Relaxed structures from a DFT study of these cases:
- an O vacancy near the interface of amorphous Al2O3 on amorphous InGaZnO4
- an O vacancy with added 2 H near the interface of amorphous Al2O3 on amorphous InGaZnO4

They can include metastable forms and reference structures, such as a clean host or a free molecule. Learned potentials proposed many of the starting structures, and made any amorphous part.

A periodic cell (Al52Ga20H2In20O157Zn20), relaxed in r2SCAN:
271
Lattice="11 0 0 0 11 0 0 0 25.6374" pbc="T T T"
O 7.587 9.492 0.184
O 0.28 9.916 0.207
Ga 8.287 3.776 0.318
In 2.563 3.952 0.507
O 5.675 7.179 0.592
Zn 7.029 0.273 0.747
Zn 3.561 0.543 0.695
In 9.415 9.092 1.042
Ga 5.682 5.301 1.065
O 8.954 5.357 1.07
In 3.563 7.524 1.089
O 1.384 7.728 1.118
O 5.849 3.24 1.151
In 10.947 6.147 1.185
O 3.83 5.394 1.298
O 3.085 2.203 1.646
O 9.085 2.681 1.588
O 3.323 9.822 1.602
O 0.391 0.962 1.725
Zn 10.99 2.891 1.657
Zn 1.444 9.651 1.842
O 0.943 4.477 2.154
O 5.804 0.307 2.338
O 8.745 10.654 2.381
O 9.634 7.562 2.517
Ga 5.758 2.14 2.559
O 6.381 5.569 2.831
Zn 8.428 5.842 2.947
Ga 10.324 0.314 3.069
O 4.278 7.707 3.085
Ga 2.825 2.043 3.451
Zn 8.843 2.905 3.501
O 0.359 9.742 3.477
In 4.232 9.892 3.514
O 1.02 6.719 3.674
O 7.135 2.137 3.79
O 4.573 2.72 3.881
Zn 4.965 4.734 3.957
Ga 1.302 4.88 3.975
Ga 10.709 7.988 3.976
In 7.343 10.952 4.106
O 2.889 0.393 4.214
O 9.387 4.581 4.218
O 1.566 3.014 4.312
Zn 2.842 7.125 4.262
In 6.021 7.342 4.29
O 10.064 1.488 4.453
O 6 9.411 4.46
O 3.179 5.199 4.564
O 7.936 6.903 4.946
Zn 1.544 10.2 5.041
O 2.908 8.843 5.115
O 8.753 10.073 5.409
Ga 5.739 2.483 5.471
O 6.18 4.293 5.499
Zn 0.131 2.961 5.653
O 10.655 8.152 5.779
O 6.608 0.953 5.92
O 0.847 4.94 5.914
In 8.312 5.002 5.941
O 5.035 6.836 6.112
In 9.736 0.56 6.447
In 2.803 4.147 6.438
In 8.631 8.257 6.533
O 4.172 2.428 6.581
O 0.785 10.779 6.736
Zn 0.27 6.561 6.772
In 3.832 8.294 6.922
Zn 2.77 0.978 6.985
O 9.74 2.656 7.019
O 1.527 2.566 7.15
Zn 5.679 5.402 7.317
O 4.163 10.429 7.257
O 9.368 6.349 7.38
In 6.35 10.87 7.633
O 1.715 7.694 7.657
O 7.43 4.428 7.768
O 7.013 8.87 7.752
Ga 0.774 9.31 7.893
O 8.435 0.44 8.141
O 4.037 4.555 8.132
In 8.096 2.573 8.495
Ga 4.418 2.712 8.544
O 6.072 1.861 8.654
In 0.257 3.111 8.739
O 10.115 9.093 8.726
O 3.29 1.22 9.044
Zn 8.487 5.572 9.002
O 4.177 8.351 9.025
Ga 3.826 10.266 9.132
O 5.991 6.124 9.231
O 1.936 9.841 9.312
O 9.462 3.895 9.611
In 6.313 8.164 9.584
O 10.868 1.29 9.739
Zn 2.264 7.692 9.652
Zn 1.608 0.618 10.013
O 1.698 3.926 10.02
O 5.553 10.426 9.952
In 9.338 10.922 10.007
Ga 4.679 5.279 10.187
Ga 9.994 7.924 10.216
O 8.332 7.061 10.304
O 4.583 3.394 10.418
O 0.535 7.006 10.509
Zn 6.118 1.37 10.59
O 8.065 1.57 10.598
O 3.225 6.368 10.75
Ga 2.893 3.038 11.17
O 9.747 9.381 11.412
In 9.339 2.908 11.557
In 1.255 5.358 11.623
O 2.3 1.374 11.659
O 3.246 9.207 11.735
Zn 4.852 10.296 11.935
O 5.475 5.915 11.983
Zn 7.545 6.201 11.963
Ga 4.223 7.433 12.008
O 5.779 8.56 12.226
O 5.316 1.086 12.329
O 0.065 3.653 12.303
O 8.182 4.456 12.438
O 2.827 4.189 12.599
O 10.195 1.036 12.686
Ga 1.029 1.255 12.938
Ga 9.775 8.893 13.178
Zn 4.449 4.789 13.332
Ga 2.279 9.063 13.303
O 8.314 7.723 13.358
O 3.204 7.305 13.525
O 0.5 8.325 13.592
O 0.566 5.642 13.689
Ga 6.003 1.898 13.764
Ga 6.671 8.437 13.848
O 1.579 10.745 13.87
O 7.823 2.084 14.023
O 5.908 3.726 14.007
Al 0.128 3.998 14.075
Al 7.782 3.972 14.078
O 0.88 2.38 14.389
O 6.883 10.16 14.469
In 9.654 1.31 14.681
Al 0.647 6.978 14.748
H 8.351 10.053 14.73
O 9.389 10.001 14.818
O 9.501 3.746 14.867
O 7.479 5.507 15.059
O 3.166 9.214 15.101
O 4.139 5.649 15.324
Al 3.657 7.471 15.319
O 5.726 7.57 15.28
O 5.369 1.386 15.486
Al 1.992 10.428 15.59
O 3.093 3.349 15.829
Al 5.829 5.644 15.818
O 2.003 6.753 15.808
O 10.239 7.217 15.775
Al 6.221 10.921 15.881
Al 1.456 2.488 16.111
O 0.713 4.227 16.073
Al 2.507 5.019 16.083
Al 8.636 6.472 16.059
O 2.277 0.955 16.331
O 8.18 8.225 16.414
Al 9.887 8.91 16.378
O 0.54 9.655 16.354
H 7.789 0.291 16.495
Al 4.609 2.729 16.452
O 10.555 1.849 16.556
Al 9.864 3.579 16.694
O 5.746 4.068 16.788
O 5.536 9.696 16.872
Al 6.497 8.147 16.963
O 8.063 2.776 17.24
O 8.947 5.111 17.195
O 3.98 7.617 17.326
O 6.675 6.325 17.379
Al 7.287 4.323 17.619
O 2.784 10.15 17.756
Al 7.875 1.208 17.928
O 2.558 5.16 17.866
Al 4.202 9.245 17.913
O 4.292 1.924 17.976
O 1.562 2.551 18.074
Al 1.076 9.58 18.061
Al 2.658 1.021 18.175
Al 2.734 6.832 18.343
O 10.14 9.072 18.394
O 10.329 3.484 18.512
O 1.368 7.93 18.545
O 6.454 0.504 18.639
Al 10.903 1.764 18.645
Al 1.187 4.273 18.659
O 6.747 8.445 18.738
O 0.862 0.173 18.821
O 9.326 0.782 18.775
O 0.138 5.712 18.858
Al 9.472 5.017 19.223
Al 7.219 6.74 19.173
Al 10.718 7.389 19.249
O 7.496 4.711 19.337
O 8.965 6.815 19.317
Al 5.091 1.48 19.524
Al 9.486 10.246 19.637
O 4.563 9.295 19.673
Al 6.374 9.899 19.838
O 3.327 0.845 19.928
O 3.446 6.718 19.968
O 5.944 6.34 20.343
O 0.451 1.891 20.442
O 1.873 4.221 20.359
O 6.012 2.762 20.452
O 8.004 10.141 20.502
Al 0.99 0.174 20.712
Al 6.152 4.582 20.803
Al 4.855 7.712 20.785
O 2.056 9.718 20.818
O 5.578 0.31 20.884
O 9.788 4.689 20.943
O 0.121 7.452 20.97
O 10.468 10.31 21.047
Al 3.749 10.402 20.992
Al 2.951 5.445 21.078
Al 1.286 2.975 21.494
O 6.234 8.732 21.455
O 4.376 4.522 21.616
Al 6.612 1.626 21.844
Al 0.065 5.768 21.828
Al 1.664 8.157 21.773
O 3.622 8.284 22.006
O 8.274 2.325 22.249
O 1.834 6.276 22.163
Al 7.599 9.598 22.154
O 7.193 4.842 22.292
Al 8.877 4.192 22.4
O 1.012 0.444 22.513
O 2.686 2.44 22.499
O 0.444 3.977 22.644
O 3.871 10.925 22.772
Al 4.138 3.346 22.926
Al 10.614 10.227 22.868
O 6.98 0.081 22.999
O 9.077 9.07 22.981
O 5.608 2.38 23.121
O 9.774 5.943 23.07
Al 2.47 0.843 23.316
O 0.771 8.842 23.258
O 5.024 6.441 23.476
Al 4.149 7.909 23.638
Al 6.572 5.763 23.692
Al 9.276 7.456 23.771
Al 5.352 10.831 23.773
Al 8.729 1.741 23.884
O 10.011 0.534 24.159
O 9.318 3.551 24.191
O 7.568 7.174 24.167
O 5.365 9.118 24.235
Al 0.103 3.941 24.345
O 4.056 3.476 24.681
O 2.829 8.039 24.754
O 2.152 0.537 24.971
Al 5.714 2.637 25.025
Al 1.045 8.388 25.01
O 6.687 4.613 25.067
O 5.199 0.818 25.238
O 7.51 1.954 25.171
O 0.99 5.168 25.203
O 10.271 7.662 25.216
Al 6.567 8.235 25.199
O 0.584 2.577 25.337
Al 0.448 0.747 25.509

A periodic cell (Al52Ga20H2In20O157Zn20), relaxed in r2SCAN:
271
Lattice="11 0 0 0 11 0 0 0 25.6374" pbc="T T T"
O 7.543 9.458 0.236
O 0.246 9.894 0.19
Ga 8.253 3.701 0.311
O 5.519 7.124 0.347
In 2.513 3.931 0.485
Zn 6.941 0.24 0.742
Zn 3.531 0.533 0.686
Ga 5.637 5.294 1.004
O 8.856 5.326 1.001
O 5.891 3.263 1.143
In 3.49 7.494 1.104
O 1.333 7.705 1.101
In 9.394 9.079 1.058
In 10.878 6.117 1.152
O 3.788 5.362 1.294
O 3.084 2.207 1.632
O 9.089 2.655 1.598
O 3.294 9.805 1.584
O 0.38 0.935 1.718
Zn 10.99 2.868 1.675
Zn 1.415 9.649 1.828
O 0.899 4.49 2.143
O 5.763 0.315 2.347
O 8.726 10.631 2.396
O 9.618 7.513 2.503
Ga 5.747 2.15 2.551
O 6.346 5.631 2.758
Zn 8.376 5.817 2.898
Ga 10.307 0.298 3.066
O 4.277 7.713 3.062
Ga 2.817 2.051 3.439
Zn 8.84 2.899 3.508
O 0.34 9.724 3.469
In 4.21 9.903 3.497
O 1.047 6.741 3.679
O 7.124 2.137 3.78
O 4.562 2.736 3.864
Zn 4.964 4.753 3.914
Ga 1.308 4.901 3.957
Ga 10.697 7.964 3.964
In 7.325 10.96 4.12
O 2.857 0.395 4.184
O 9.35 4.606 4.18
O 1.548 3.032 4.275
Zn 2.862 7.141 4.299
In 6.007 7.365 4.298
O 10.064 1.487 4.439
O 3.184 5.209 4.549
O 5.97 9.432 4.468
O 7.913 6.936 4.957
Zn 1.529 10.191 5.038
O 2.928 8.868 5.124
O 8.735 10.082 5.419
Ga 5.734 2.507 5.461
O 6.177 4.318 5.453
Zn 0.145 2.972 5.639
O 10.643 8.161 5.763
O 6.595 0.972 5.925
O 0.85 4.957 5.903
In 8.303 5.035 5.917
O 5.015 6.872 6.12
In 9.746 0.568 6.429
In 2.81 4.173 6.43
In 8.623 8.274 6.549
O 4.167 2.443 6.569
O 0.792 10.789 6.741
Zn 0.277 6.586 6.762
In 3.854 8.355 6.947
Zn 2.77 0.995 7.017
O 9.75 2.666 6.989
O 1.533 2.574 7.127
Zn 5.678 5.452 7.322
O 4.153 10.476 7.309
O 9.372 6.367 7.368
O 7.414 4.461 7.739
O 1.729 7.736 7.651
In 6.349 10.893 7.652
O 7.028 8.897 7.813
Ga 0.791 9.344 7.924
O 8.444 0.467 8.119
O 4.05 4.586 8.1
In 8.097 2.598 8.441
Ga 4.428 2.753 8.522
O 6.082 1.897 8.628
In 0.277 3.128 8.721
O 10.129 9.114 8.746
Zn 8.474 5.607 8.982
O 3.287 1.276 9.097
O 4.194 8.404 9.059
O 6.015 6.168 9.242
Ga 3.842 10.318 9.204
O 1.944 9.875 9.354
O 9.454 3.91 9.544
Zn 2.296 7.71 9.623
In 6.325 8.208 9.664
O 10.846 1.337 9.783
O 1.767 3.936 9.95
O 5.582 10.491 9.973
In 9.33 10.918 9.972
Zn 1.581 0.633 10.072
Ga 4.746 5.3 10.238
O 8.372 7.065 10.32
Ga 10.021 7.948 10.252
O 4.633 3.414 10.39
O 0.576 7.035 10.484
Zn 6.105 1.45 10.577
O 8.063 1.552 10.597
O 3.272 6.416 10.743
Ga 2.929 3.014 11.117
O 9.766 9.419 11.43
In 9.382 2.889 11.455
In 1.361 5.399 11.557
O 2.282 1.395 11.701
O 3.357 9.316 11.825
O 5.505 5.917 11.99
Zn 7.585 6.185 11.97
Ga 4.257 7.49 11.998
O 5.897 8.507 12.049
O 0.086 3.732 12.113
Zn 5.032 10.334 12.067
O 5.351 1.195 12.334
O 8.217 4.397 12.413
O 2.888 4.199 12.516
O 10.225 1.185 12.771
Ga 1.081 1.303 13.053
Ga 9.789 8.944 13.212
Zn 4.453 4.818 13.331
O 8.339 7.711 13.332
Ga 2.313 9.123 13.34
O 3.266 7.34 13.522
O 0.554 8.31 13.541
O 0.704 5.597 13.682
Ga 5.987 1.961 13.813
Al 0.087 3.997 13.836
Ga 6.713 8.451 13.787
O 5.952 3.78 13.964
O 1.553 10.775 13.974
Al 7.837 4.014 14.076
O 6.442 10.212 14.176
O 7.779 2.144 14.436
O 1.022 2.592 14.373
In 9.585 1.066 14.728
Al 0.702 6.966 14.696
O 9.596 3.91 14.823
O 9.482 9.955 14.775
O 7.475 5.531 15.018
O 3.174 9.228 15.129
O 4.149 5.659 15.314
Al 3.681 7.487 15.322
O 5.756 7.567 15.254
O 5.295 1.409 15.508
O 10.255 7.17 15.687
Al 1.988 10.397 15.709
Al 6.056 10.851 15.714
Al 5.835 5.647 15.782
O 2.027 6.764 15.798
O 3.09 3.384 15.908
Al 8.664 6.441 16.01
Al 1.466 2.517 16.127
Al 2.557 5.07 16.148
H 7.568 2.431 16.168
Al 9.889 8.894 16.203
H 7.654 0.174 16.425
O 2.25 0.973 16.369
O 10.533 1.889 16.448
O 0.785 4.265 16.44
O 8.201 8.176 16.407
O 0.537 9.585 16.429
Al 4.563 2.709 16.538
Al 10.054 3.689 16.625
O 5.73 4.056 16.749
O 5.535 9.676 16.839
Al 6.502 8.132 16.951
O 7.776 2.585 17.132
O 8.886 5.02 17.115
O 6.664 6.282 17.388
O 4.035 7.62 17.357
Al 7.244 4.337 17.605
O 2.743 10.11 17.729
Al 7.767 0.985 17.922
O 2.698 5.203 17.936
Al 4.215 9.269 17.925
O 4.238 1.896 18.053
O 1.502 2.516 18.143
Al 2.59 0.98 18.23
Al 1.046 9.483 18.151
O 10.087 3.352 18.469
Al 2.886 6.849 18.482
O 10.193 8.968 18.52
Al 1.268 4.291 18.554
O 1.421 7.821 18.607
O 6.361 0.406 18.698
O 9.278 0.662 18.691
Al 10.833 1.739 18.667
O 6.761 8.436 18.722
O 0.826 0.148 18.823
O 0.089 5.591 18.836
Al 7.212 6.758 19.155
Al 10.71 7.285 19.243
O 7.497 4.538 19.32
Al 9.435 4.889 19.255
O 8.945 6.696 19.298
Al 5.02 1.378 19.597
Al 9.458 10.159 19.649
O 4.544 9.349 19.652
Al 6.309 9.826 19.884
O 3.265 0.753 19.992
O 3.543 6.68 20.123
O 1.86 4.199 20.334
O 6.022 6.251 20.347
O 0.365 1.861 20.463
O 5.96 2.7 20.462
O 7.967 10.1 20.502
Al 0.937 0.147 20.714
O 1.922 9.632 20.749
Al 6.177 4.492 20.761
O 5.595 0.272 20.973
O 9.771 4.617 20.974
O 0.067 7.359 20.977
Al 3.649 10.212 21.026
Al 2.931 5.376 21.12
O 10.397 10.32 21.079
Al 4.961 7.445 21.191
Al 1.245 2.961 21.458
O 6.252 8.684 21.487
O 4.37 4.46 21.652
Al 6.608 1.587 21.818
Al 1.59 8.111 21.755
Al 0.041 5.712 21.853
O 3.578 8.447 22.001
O 8.24 2.309 22.229
O 1.828 6.263 22.18
Al 7.603 9.595 22.166
O 7.157 4.794 22.28
Al 8.834 4.153 22.419
O 0.991 0.376 22.515
O 2.631 2.398 22.473
O 0.467 3.972 22.649
O 3.827 10.913 22.786
Al 4.104 3.243 22.9
Al 10.584 10.196 22.879
O 5.061 6.683 23
O 9.057 9.038 23.001
O 7.054 0.091 23.052
O 5.557 2.249 23.126
O 9.734 5.899 23.085
Al 2.429 0.816 23.311
O 0.728 8.793 23.252
Al 6.485 5.795 23.594
Al 4.107 8.065 23.638
Al 5.347 10.94 23.73
Al 9.233 7.417 23.77
Al 8.662 1.669 23.852
O 7.504 7.168 24.129
O 9.982 0.513 24.159
O 9.293 3.503 24.173
O 5.359 9.204 24.223
Al 0.067 3.913 24.337
O 4.014 3.455 24.648
O 2.798 8.011 24.748
O 2.119 0.526 24.971
Al 5.689 2.668 25.017
O 6.52 4.62 24.953
Al 1 8.358 25.002
O 7.482 1.977 25.166
O 0.944 5.156 25.187
O 10.216 7.637 25.219
Al 6.532 8.259 25.16
O 5.191 0.834 25.266
O 0.569 2.565 25.341
Al 0.415 0.732 25.502

A periodic cell (Al52Ga20H2In20O157Zn20, charge +2), relaxed in r2SCAN:
271
Lattice="11 0 0 0 11 0 0 0 25.6374" pbc="T T T"
O 7.573 9.482 0.222
O 0.266 9.909 0.241
Ga 8.293 3.753 0.32
In 2.573 3.949 0.514
O 5.683 7.185 0.636
Zn 6.952 0.253 0.702
Zn 3.54 0.538 0.683
Ga 5.691 5.304 1.072
O 8.963 5.333 1.087
In 3.569 7.516 1.096
O 1.385 7.718 1.143
In 9.404 9.084 1.058
O 5.854 3.236 1.171
In 10.946 6.138 1.17
O 3.838 5.384 1.342
O 9.084 2.666 1.615
Zn 10.991 2.891 1.649
O 3.321 9.833 1.634
O 0.403 0.963 1.747
O 3.087 2.194 1.661
Zn 1.444 9.641 1.848
O 0.93 4.477 2.187
O 5.817 0.293 2.369
O 9.633 7.546 2.542
O 8.771 10.61 2.458
Ga 5.772 2.127 2.567
O 6.393 5.58 2.858
Zn 8.439 5.819 2.94
Ga 10.345 0.312 3.085
O 4.292 7.716 3.102
Ga 2.842 2.032 3.46
Zn 8.845 2.896 3.511
O 0.376 9.735 3.503
In 4.249 9.899 3.523
O 1.029 6.718 3.73
O 7.138 2.124 3.821
O 4.59 2.714 3.893
Zn 4.969 4.724 3.948
Ga 1.321 4.879 3.987
Ga 10.713 7.986 3.986
In 7.36 10.938 4.124
O 2.918 0.402 4.273
O 9.36 4.572 4.254
Zn 2.852 7.131 4.259
In 6.032 7.346 4.289
O 1.616 3.02 4.356
O 10.084 1.475 4.488
O 6.002 9.415 4.504
O 3.196 5.206 4.584
O 7.926 6.924 5.002
Zn 1.557 10.194 5.042
O 2.919 8.841 5.134
Ga 5.774 2.471 5.468
O 6.182 4.291 5.513
O 8.738 10.069 5.481
Zn 0.145 2.938 5.657
O 10.65 8.146 5.794
O 0.853 4.914 5.938
O 6.675 0.968 5.968
In 8.285 5.019 5.954
O 5.064 6.842 6.128
In 2.817 4.093 6.408
In 9.745 0.552 6.477
O 4.207 2.393 6.583
In 8.647 8.253 6.578
Zn 0.277 6.547 6.749
O 0.786 10.762 6.734
In 3.85 8.286 6.918
Zn 2.817 0.956 6.971
O 9.766 2.633 7.046
O 1.55 2.527 7.158
Zn 5.664 5.385 7.324
O 4.206 10.407 7.258
O 9.376 6.34 7.402
O 1.723 7.688 7.645
In 6.385 10.855 7.652
O 7.436 4.418 7.782
O 7.049 8.861 7.819
Ga 0.786 9.3 7.886
O 4.029 4.532 8.096
O 8.463 0.427 8.186
In 8.113 2.564 8.504
Ga 4.436 2.707 8.542
O 6.094 1.856 8.675
In 0.275 3.097 8.739
O 10.125 9.093 8.708
O 3.342 1.182 9.044
Zn 8.489 5.56 9.019
O 4.186 8.333 9.021
Ga 3.857 10.242 9.128
O 5.974 6.115 9.238
O 1.959 9.819 9.297
O 9.475 3.882 9.614
Zn 2.255 7.668 9.628
In 6.29 8.143 9.613
O 10.933 1.247 9.666
O 5.617 10.376 9.921
Zn 1.665 0.6 10.014
O 1.691 3.94 10.007
In 9.393 10.96 10.05
Ga 4.687 5.279 10.236
Ga 9.977 7.93 10.191
O 8.302 7.087 10.279
O 4.571 3.401 10.403
O 0.504 6.997 10.471
Zn 6.142 1.36 10.588
O 8.09 1.574 10.599
O 3.213 6.376 10.739
Ga 2.883 3.058 11.168
O 9.708 9.382 11.383
O 2.31 1.389 11.648
In 9.323 2.927 11.592
In 1.232 5.368 11.623
O 3.271 9.23 11.731
Zn 4.878 10.292 11.944
O 5.46 5.918 11.982
Zn 7.547 6.243 11.995
Ga 4.207 7.436 12.002
O 5.812 8.534 12.138
O 5.333 1.079 12.297
O 0.066 3.654 12.3
O 8.176 4.493 12.414
O 10.205 1.022 12.63
O 2.822 4.219 12.581
Ga 1.034 1.257 12.925
Ga 9.77 8.914 13.166
O 8.3 7.75 13.307
Ga 2.28 9.08 13.3
Zn 4.428 4.796 13.374
O 3.193 7.319 13.508
O 0.488 8.335 13.552
Ga 6.018 1.896 13.743
O 0.526 5.665 13.655
Ga 6.658 8.449 13.826
O 7.847 2.097 13.923
O 1.577 10.752 13.858
O 5.912 3.723 13.968
Al 0.124 4.016 14.087
Al 7.774 3.995 14.057
O 0.854 2.373 14.37
O 6.835 10.181 14.414
In 9.662 1.327 14.649
Al 0.625 6.993 14.728
H 8.35 10.07 14.694
O 9.481 3.749 14.849
O 9.377 10.019 14.775
O 7.469 5.537 15.022
O 3.163 9.225 15.079
O 5.715 7.592 15.248
O 4.138 5.662 15.302
Al 3.647 7.484 15.314
O 5.374 1.402 15.456
Al 1.994 10.436 15.593
O 3.088 3.363 15.801
Al 5.828 5.667 15.812
O 1.991 6.759 15.772
O 10.215 7.231 15.752
Al 6.201 10.923 15.857
O 0.708 4.239 16.014
Al 1.446 2.498 16.095
Al 2.492 5.029 16.069
Al 8.612 6.484 16.065
O 2.277 0.973 16.311
O 0.528 9.663 16.334
Al 4.603 2.741 16.433
O 8.166 8.255 16.386
Al 9.878 8.919 16.38
H 7.771 0.292 16.465
O 10.543 1.855 16.53
Al 9.834 3.572 16.687
O 5.746 4.083 16.761
O 5.521 9.704 16.857
Al 6.491 8.169 16.958
O 8.051 2.77 17.222
O 8.928 5.109 17.176
O 3.966 7.622 17.309
O 6.68 6.349 17.352
Al 7.277 4.315 17.616
O 2.773 10.156 17.721
O 2.538 5.168 17.848
Al 7.868 1.202 17.916
Al 4.19 9.251 17.907
O 4.293 1.936 17.955
Al 1.065 9.586 18.047
O 1.55 2.563 18.054
Al 2.654 1.034 18.159
Al 2.726 6.836 18.341
O 10.131 9.078 18.377
O 10.316 3.487 18.498
O 1.361 7.938 18.535
O 6.447 0.506 18.633
Al 10.897 1.768 18.646
Al 1.185 4.277 18.668
O 6.736 8.454 18.731
O 0.862 0.178 18.812
O 9.323 0.78 18.76
O 0.132 5.713 18.857
Al 9.465 5.022 19.22
Al 7.212 6.748 19.169
Al 10.715 7.393 19.246
O 7.484 4.723 19.326
O 8.96 6.822 19.299
Al 5.09 1.495 19.512
Al 9.476 10.246 19.63
O 4.55 9.304 19.668
Al 6.366 9.908 19.836
O 3.327 0.861 19.907
O 3.438 6.717 19.961
O 5.939 6.35 20.346
O 0.448 1.893 20.434
O 1.874 4.218 20.361
O 6.005 2.773 20.454
O 7.996 10.145 20.5
Al 0.981 0.172 20.708
Al 6.145 4.593 20.81
Al 4.841 7.721 20.778
O 2.064 9.729 20.83
O 5.569 0.323 20.881
O 9.776 4.7 20.942
O 0.117 7.459 20.968
O 10.463 10.303 21.04
Al 3.749 10.433 20.978
Al 2.944 5.45 21.083
Al 1.281 2.972 21.495
O 6.217 8.745 21.457
O 4.373 4.538 21.636
Al 6.604 1.636 21.844
Al 0.054 5.773 21.825
Al 1.663 8.157 21.776
O 3.611 8.248 22.018
O 1.818 6.269 22.168
Al 7.593 9.6 22.151
O 8.27 2.328 22.258
O 7.191 4.843 22.302
Al 8.878 4.189 22.402
O 0.994 0.45 22.512
O 2.679 2.441 22.512
O 0.421 3.963 22.644
O 3.861 10.923 22.769
Al 4.131 3.35 22.935
Al 10.606 10.223 22.862
O 6.976 0.085 23.004
O 9.068 9.069 22.986
O 5.602 2.381 23.133
O 9.776 5.94 23.084
Al 2.455 0.837 23.313
O 0.765 8.842 23.27
O 5.023 6.434 23.553
Al 4.143 7.902 23.65
Al 6.577 5.758 23.707
Al 9.275 7.456 23.776
Al 5.343 10.828 23.763
Al 8.72 1.728 23.887
O 10.006 0.525 24.176
O 9.314 3.542 24.212
O 7.573 7.168 24.191
O 5.359 9.118 24.25
Al 0.103 3.929 24.347
O 4.056 3.472 24.698
O 2.827 8.046 24.779
O 2.137 0.518 24.971
Al 5.715 2.643 25.029
Al 1.041 8.39 25.019
O 6.69 4.608 25.091
O 5.196 0.809 25.248
O 7.505 1.949 25.185
O 0.999 5.148 25.219
O 10.267 7.658 25.234
Al 6.558 8.226 25.206
O 0.584 2.569 25.354
Al 0.435 0.739 25.512
